Relaxed point defects in PdIn (C2/m)

Each is one defect in a periodic cell, named by the atoms that it adds and removes. Nearby atoms may have rearranged, and its site needn't be the most stable one. Unless it was free, the lattice is the bulk crystal's, which may come from another functional.

One interstitial H atom (HIn20Pd20), relaxed in r2SCAN with the lattice free:
41
Lattice="8.3604 -0.0176 -12.6287 -12.5316 -4.4108 18.9429 -4.8677 0.0093 -12.9067" pbc="T T T"
Pd 3.493 -0.008 -25.515
Pd 3.006 -0.014 -22.676
In 5.245 -0.028 -20.631
In 1.925 -0.031 -20.114
H -1.54 -0.67 -17.853
Pd 1.637 -0.014 -17.435
Pd -1.103 -0.004 -16.299
In -2.792 -2.22 -16.013
In 3.83 -0.017 -15.897
Pd 6.049 -0.024 -14.376
In 1.068 -0.018 -14.309
In -2.264 -0.006 -13.791
In -4.167 -2.212 -11.313
In 2.416 -0.011 -11.167
Pd -2.533 -0.039 -11.112
In -0.345 -0.012 -9.579
Pd -1.964 -2.231 -9.282
Pd 4.642 -0.02 -9.126
Pd -4.737 -2.222 -8.223
Pd 1.876 -0.017 -8.092
In 0.175 -2.252 -7.343
Pd -2.43 -2.23 -6.435
Pd 4.158 -0.033 -6.301
In -5.023 -2.213 -5.529
In -8.27 -2.269 -4.958
In -1.801 -0.005 -4.852
Pd -0.139 -2.228 -4.645
Pd -2.903 -2.219 -3.579
Pd -6.141 -2.22 -2.972
Pd 0.466 -0.012 -2.836
Pd -8.909 -2.229 -1.902
In -0.692 -2.22 -1.55
In -4.015 -2.188 -1.035
Pd -6.616 -2.211 -0.118
In -9.219 -2.216 0.782
Pd -4.326 -2.2 1.666
Pd -7.083 -2.217 2.735
In -2.09 -2.231 3.159
In -4.865 -2.23 4.739
In -6.784 -4.41 7.254
In -11.183 -4.387 13.479
